Relaxed surfaces of SiGe3O8 (P3221)

Miller indices refer to the conventional cell with roughly a = 10.0 Å, c = 5.6 Å. A slab's termination, or an adsorbate's site, needn't be the most stable one. Unless it was free, the lattice is the bulk crystal's, which may come from another functional.

A (02-21) slab (27 Ge, 72 O and 9 Si atoms), relaxed in r2SCAN with the first 40 atoms held:
108
Lattice="9.9437 0 0 -4.9718 14.1282 0 0 0 24.0416" pbc="T T F"
O 1.279 1.391 10.171
O -1.276 8.56 10.197
O 3.735 8.551 10.265
O 6.154 1.471 10.363
O 1.182 6.599 10.878
O -1.276 13.639 11.044
O 3.735 13.647 10.977
O 6.25 6.68 11.07
O -0.795 4.861 11.783
Ge 1.156 1.801 11.865
Si 6.079 1.839 11.946
O 4.205 4.956 11.878
Ge -1.344 8.941 11.897
Ge 3.603 9.005 11.944
O -3.143 12.049 11.918
O 1.687 11.954 11.907
O 2.004 3.288 12.2
O -0.412 10.377 12.223
O 6.933 3.188 12.252
Ge 0.212 6.206 12.261
O 4.488 10.479 12.254
Si -2.214 13.319 12.327
Ge 2.687 13.319 12.327
O -0.484 2.031 12.401
O 4.56 2.133 12.431
Ge 5.184 6.304 12.394
O 1.961 9.321 12.403
O -2.968 9.222 12.455
O 1.829 0.461 12.736
O 6.659 0.555 12.748
Ge 8.575 3.505 12.711
Si 1.107 10.671 12.709
Ge 3.628 3.569 12.758
O -0.767 7.554 12.776
Ge 6.128 10.709 12.79
O 4.177 7.649 12.872
O 1.279 5.83 13.585
O -1.276 12.999 13.611
O 3.735 12.991 13.678
O 6.154 5.911 13.777
O 1.531 10.543 7.325
O 2.821 9.837 7.569
O -0.173 3.085 7.856
O 4.77 3.172 7.938
O -2.528 10.091 7.985
O 9.224 0.349 8.407
O 4.254 0.476 8.498
O 1.721 7.442 8.513
O 6.82 7.59 8.565
Si 1.207 11.345 8.763
O 4.644 11.648 8.841
Ge -1.129 4.205 8.912
O 7.142 4.732 8.881
O 2.131 4.837 8.929
O -0.296 5.732 8.9
Ge -3.607 11.215 8.917
O -0.326 11.809 8.895
O 2.106 12.675 8.921
O -2.892 12.801 8.902
Ge 3.789 4.303 8.96
O 4.61 5.84 8.975
Ge -0.109 1.812 9.127
Ge 2.474 8.9 9.075
Ge 4.842 1.932 9.243
Si -2.553 8.962 9.213
Si 1.219 6.13 9.316
Ge 3.746 13.075 9.313
Ge 6.273 6.163 9.381
Ge -1.263 13.197 9.362
O 1.482 10.141 9.831
O 8.762 2.874 10.089
O 6.349 9.9 10.11
O 3.773 3.01 10.177
O -1.314 4.134 14.307
O 1.028 10.953 14.337
O -3.716 11.319 14.413
O 3.581 3.778 14.508
O -1.38 9.5 14.513
O 1.162 2.672 14.61
O 4.496 9.428 15.06
Ge 3.938 7.875 15.216
Ge 1.233 6.306 15.254
Ge -1.586 13.537 15.264
Si 6.186 0.807 15.439
O 6.813 2.237 15.437
Si 6.33 6.131 15.401
O 2.241 7.741 15.405
Ge -0.35 10.66 15.41
Ge 3.749 13.204 15.409
O 4.618 0.714 15.451
Si 2.281 3.514 15.489
Ge -1.249 8.228 15.74
O 1.993 13.599 15.701
Ge 8.063 3.512 15.84
O 4.762 6.49 15.839
O -0.353 6.726 15.773
O 7.099 7.515 15.809
O -3.116 14.118 15.766
O 9.305 0.647 15.863
Ge 0.838 1.576 15.998
Ge 5.659 10.673 16.049
O 1.882 4.971 16.111
O -0.978 12.124 16.128
O 6.922 4.852 16.193
O 4.241 11.865 16.321
O -0.313 9.415 16.724
O 2.243 2.476 16.77
O -0.572 2.984 16.79

A (02-21) slab (27 Ge, 72 O and 9 Si atoms), relaxed in r2SCAN with the first 36 atoms held:
108
Lattice="9.9437 0 0 -4.9718 14.1282 0 0 0 23.6259" pbc="T T F"
O -3.79 11.848 10.363
O -1.276 4.759 10.53
O 3.735 4.768 10.462
O 1.279 11.928 10.556
O 4.177 10.11 11.268
Ge 3.603 0.125 11.429
Ge 8.6 0.061 11.382
O 1.687 3.075 11.393
O 6.801 3.17 11.404
Ge 6.128 7.05 11.35
Si 1.107 7.088 11.431
O -0.767 10.205 11.364
O -0.412 1.498 11.709
O 4.488 1.599 11.74
O 1.961 8.437 11.737
O -2.968 8.537 11.685
Ge 5.184 11.455 11.747
Ge 2.687 4.44 11.813
Si 7.73 4.44 11.813
O 6.976 0.342 11.941
O 1.961 0.442 11.889
O 4.488 7.28 11.886
O -0.412 7.382 11.917
Ge 0.212 11.553 11.879
Si 1.107 1.791 12.195
O 6.801 5.71 12.222
O 1.687 5.804 12.233
Ge -1.344 8.818 12.244
Ge 3.603 8.754 12.197
Ge 6.128 1.829 12.276
O 4.205 12.803 12.262
O -0.795 12.898 12.358
O -1.276 4.12 13.096
O -3.693 11.079 13.07
O 3.735 4.111 13.164
O 1.182 11.16 13.262
O 4.399 0.674 7.374
O 7.206 1.028 7.392
O 6.908 7.927 7.376
O -0.276 8.214 7.365
O 4.455 5.988 7.791
O -0.831 5.531 8.005
O -3.069 12.987 7.978
Ge 5.889 2.042 8.143
O 1.7 12.679 8.087
O 4.47 3.087 8.176
Ge -1.601 9.198 8.175
Ge 3.131 0.102 8.341
Ge 5.655 7.239 8.304
O -2.959 10.304 8.343
O 6.966 3.563 8.364
O 2.136 4.211 8.393
O -0.492 10.733 8.38
O 4.679 11.365 8.364
Ge 3.883 4.62 8.716
Ge -0.291 7.045 8.708
Si -3.659 11.683 8.741
Si 2.187 14.119 8.681
O -0.189 2.899 8.758
Si 1.379 2.875 8.764
O 2.033 1.463 8.872
Ge -1.465 4.161 8.885
O 2.212 9.954 8.862
Ge 1.033 11.293 8.898
O 4.517 8.421 9.054
Ge 3.902 9.998 9.068
O 6.091 0.937 9.541
O -1.39 8.128 9.603
O 3.513 13.905 9.642
O 6.216 6.406 9.741
O 1.073 6.756 9.826
O -1.284 13.54 9.873
O 1.073 2.123 13.8
O 3.687 9.467 13.753
O 6.216 2.473 13.885
O 8.554 0.751 14.023
O -1.459 9.103 13.983
O 6.091 7.943 14.084
O 4.517 0.459 14.572
Ge -1.07 13.01 14.558
Ge -1.465 4.718 14.741
Ge -3.939 11.715 14.728
O 2.033 7.417 14.754
O -2.76 13.053 14.764
Ge -0.291 1.835 14.918
Ge 3.883 4.259 14.91
O -0.189 5.98 14.867
Si 1.379 6.004 14.862
Si -2.785 8.888 14.944
Si 1.312 11.325 14.885
O 2.136 4.668 15.233
O 4.48 12.274 15.246
Ge 5.655 1.641 15.322
O 6.966 5.316 15.262
Ge 3.131 8.777 15.285
O -0.293 11.643 15.262
O 2.012 12.704 15.283
O 4.47 5.792 15.45
Ge 5.889 6.837 15.483
O -3.272 10.329 15.539
Ge 3.371 13.81 15.45
O -0.831 3.349 15.621
O 1.903 10.02 15.648
O 4.455 2.891 15.835
O 6.908 0.952 16.249
O -2.738 7.851 16.234
O 9.667 0.665 16.261
O 4.399 8.206 16.252

A (10-11) slab (27 Ge, 72 O and 9 Si atoms), relaxed in r2SCAN with the first 58 atoms held:
108
Lattice="9.9437 0 0 4.9718 10.2723 0 0 0 29.8922" pbc="T T F"
O 5.767 0.028 11.166
O 0.767 0.116 11.268
O 3.143 4.378 11.55
O 8.256 4.382 11.645
O 10.356 7.252 12.005
O 5.455 7.275 12.109
O 3.693 1.748 12.274
Si 8.837 7.713 12.336
O 8.762 1.933 12.37
Ge 3.816 7.791 12.38
Ge 4.76 0.399 12.544
Ge 9.731 0.523 12.653
Ge 3.816 3.404 12.817
O 8.762 9.261 12.828
Si 8.837 3.481 12.861
O 13.637 9.447 12.923
O 5.455 3.92 13.089
O 10.356 3.943 13.192
O 8.256 6.813 13.553
O 13.087 6.816 13.648
O 5.739 0.806 13.929
O 0.795 0.894 14.031
O 7.983 3.68 14.231
O 2.968 3.621 14.326
Ge 6.34 4.113 14.582
Ge 11.287 4.155 14.65
O 11.219 8.428 14.729
O 6.209 8.496 14.725
Ge 7.256 7.124 14.946
Si 12.157 7.124 14.946
O 6.209 5.752 15.167
O 11.219 5.819 15.164
Ge 11.287 10.093 15.242
Ge 6.34 10.134 15.31
O 7.94 0.355 15.566
O 3.011 0.295 15.662
O 5.767 3.081 15.861
O 10.71 3.169 15.963
O 13.087 7.432 16.244
O 8.256 7.435 16.34
O 5.384 0.033 16.7
O 0.484 0.056 16.803
Si 3.865 0.494 17.031
O 3.693 4.801 16.969
Ge 8.787 0.572 17.075
O 8.762 4.986 17.064
Ge 4.76 3.452 17.239
Ge 9.731 3.576 17.348
O 3.79 2.042 17.523
Ge 3.816 6.457 17.512
O 8.665 2.228 17.618
Si 8.837 6.535 17.556
O 5.455 6.973 17.784
O 10.356 6.996 17.887
O 8.256 9.866 18.247
O 13.087 9.869 18.342
O 5.739 3.859 18.624
O 10.739 3.947 18.726
O 13.55 9.184 7.807
O 4.153 6.257 8.046
O 7.321 1.247 8.486
O 10.113 0.988 8.615
O 6.512 4.11 8.622
Si 8.688 0.288 8.678
Ge 13.522 7.765 8.83
Ge 4.933 4.933 8.859
O 11.676 7.699 8.991
O 3.58 3.876 9.108
O 5.31 8.14 9.429
O 2.942 0.105 9.474
Ge 1.525 0.881 9.821
O 11.201 5.199 10.048
Ge 6.816 0.968 10.179
Si 2.336 3.966 10.2
O 1.498 2.629 10.25
O 13.231 10.195 10.263
Ge 7.001 4.093 10.414
O 5.859 5.535 10.421
Ge 11.307 6.873 10.514
Ge 6.272 7.395 10.625
O 6.397 2.538 10.866
O 13.034 7.209 10.907
O 7.972 7.443 10.945
O 7.972 6.805 18.948
O 1.425 1.437 19.027
O 13.034 7.039 18.985
Ge 6.272 6.853 19.267
Ge 11.307 7.374 19.379
O 5.859 8.713 19.471
Ge 7.001 10.155 19.478
O 6.47 1.346 19.642
O 3.287 4.053 19.629
Si 7.308 0.01 19.692
Ge 1.844 3.008 19.713
O 11.201 9.049 19.844
Ge 6.496 3.094 20.072
O 7.914 3.871 20.419
O 5.31 6.107 20.463
O 8.551 0.1 20.784
O 11.676 6.549 20.901
Ge 4.933 9.315 21.034
Ge 3.578 6.483 21.062
Si 3.716 3.687 21.214
O 5.141 2.987 21.277
O 6.512 10.138 21.27
O 2.35 2.729 21.406
O 4.153 7.991 21.847
O 3.606 5.064 22.085

A (12-31) slab (36 Ge, 96 O and 12 Si atoms), relaxed in r2SCAN with the first 51 atoms held:
144
Lattice="11.4122 0 0 -1.1642 14.9322 0 0 0 25.1635" pbc="T T F"
Ge 1.346 5.387 10.643
Si 0.716 12.942 10.628
O 8.877 14.098 10.582
O 2.784 4.399 10.744
Ge 4.462 4.858 10.72
O 9.394 6.594 10.735
O 2.077 12.056 10.712
Ge 3.769 12.435 10.77
O 7.812 3.798 10.884
O 7.241 11.387 10.918
O 4.522 6.552 11.131
O 3.873 14.132 11.17
O 6.542 1.573 11.348
O 5.888 8.969 11.281
Si 6.735 3.099 11.874
O 5.309 3.88 11.875
Ge 6.062 10.585 11.916
O 2.487 8.557 11.994
O 4.518 11.401 11.953
Ge 6.217 0.055 12.122
O 2.978 1.165 12.065
Ge 5.661 7.447 12.095
O 0.165 13.272 12.122
Ge 8.161 14.38 12.146
O 0.782 5.816 12.237
O 7.13 6.513 12.19
Si 8.712 6.864 12.186
O 6.47 13.973 12.191
O 9.481 1.129 12.578
O 8.84 8.435 12.585
O 10.261 10.866 12.599
O 10.791 3.423 12.714
O 9.478 5.903 13.243
Ge -0.94 12.491 13.206
Ge 11.006 5.064 13.261
O 8.94 13.321 13.286
Si 10.544 1.996 13.442
O 7.293 3.152 13.396
O 0.493 1.11 13.526
Ge 1.714 8.844 13.534
Ge 10.011 9.373 13.457
O 6.646 10.581 13.549
Ge 2.185 1.489 13.584
O 0.036 8.385 13.558
O 5.657 0.441 13.732
O 5.064 7.784 13.698
O 1.774 10.538 13.945
O 2.289 3.186 13.984
O 3.139 12.955 14.096
O 3.794 5.559 14.162
O 2.561 7.866 14.689
O 3.305 4.756 6.827
O 2.506 8.288 6.944
O 3.819 1.902 7.01
O 3.618 10.661 7.086
O 6.011 0.251 7.488
O 5.124 8.363 7.509
O 2.518 13.715 7.464
Si 3.656 9.103 7.689
Ge 4.299 0.432 7.85
Ge 3.368 3.417 7.891
O 8.299 7.646 7.871
Ge 2.794 11.987 7.924
O 9.126 0.063 7.951
O 1.15 11.266 8.029
Ge 7.467 0.648 8.33
O 1.615 2.991 8.268
Ge 6.652 8.249 8.335
O 7.489 2.365 8.551
O 8.731 4.926 8.553
O 8.161 12.477 8.614
O 6.849 9.946 8.672
O 9.617 10.113 8.958
O 10.213 2.554 9.113
O 4.647 4.072 9.091
Ge -0.1 10.629 9.131
O 4.129 12.196 9.101
Ge 8.39 6.487 9.235
Si 7.929 13.943 9.231
Si 0.388 2.959 9.337
O 3.335 9.197 9.332
Ge 8.66 3.382 9.352
Ge 8.087 10.922 9.374
O 3.898 1.177 9.458
O 6.683 6.952 9.59
O 6.392 14.402 9.677
O 1.734 6.846 9.786
O 0.123 4.468 9.885
O 0.859 14.329 9.868
O -0.472 12.081 10.004
O 0.538 9.342 10.108
Ge 2.056 8.485 10.279
Ge 2.447 0.991 10.406
O 0.951 1.887 10.444
Si 3.998 7.087 14.712
Ge 3.424 14.529 14.775
O 2.974 0.541 14.885
O 9.858 2.229 14.918
Ge 6.584 3.489 14.936
Ge 3.486 4.071 14.9
O 0.076 4.985 14.942
O 9.291 9.923 14.928
Ge 2.98 11.384 14.858
O 7.119 14.795 14.916
O 4.89 3.058 15
O 4.374 10.387 15.018
Si 5.967 10.775 15.021
O -0.355 12.292 14.965
O 6.832 5.144 15.324
O 8.101 7.414 15.46
O 5.833 12.352 15.515
Ge 8.643 1.354 15.798
Ge 7.07 13.456 16.038
O 7.296 2.407 16.085
Ge 8.304 9.037 16.06
O 6.743 9.853 16.103
O 4.605 7.094 16.195
O 8.391 12.303 16.164
Si 7.77 6.051 16.297
O 0.3 9.734 16.306
Si 0.519 11.293 16.318
O 2.061 11.762 16.31
Ge 9.973 12.971 16.338
O 9.853 14.651 16.315
O 0.71 1.999 16.415
O 2.675 4.578 16.36
Ge 10.872 5.476 16.519
O 3.47 14.903 16.491
Si 3.159 0.715 16.727
O 9.136 5.237 16.673
O -0.201 7.154 16.697
Ge 1.606 3.356 16.984
O 3.129 2.229 17.272
O -0.411 12.058 17.411
O 0.898 14.717 17.379
O 8.809 0.692 17.484
O 9.193 9.038 17.548
O 6.894 6.443 17.603
Ge -0.463 8.654 17.583
O 6.862 14.378 17.57
Ge 0.406 0.669 17.729
O 0.347 4.428 17.654
Ge 5.198 7.006 17.887
O 0.259 8.86 19.08
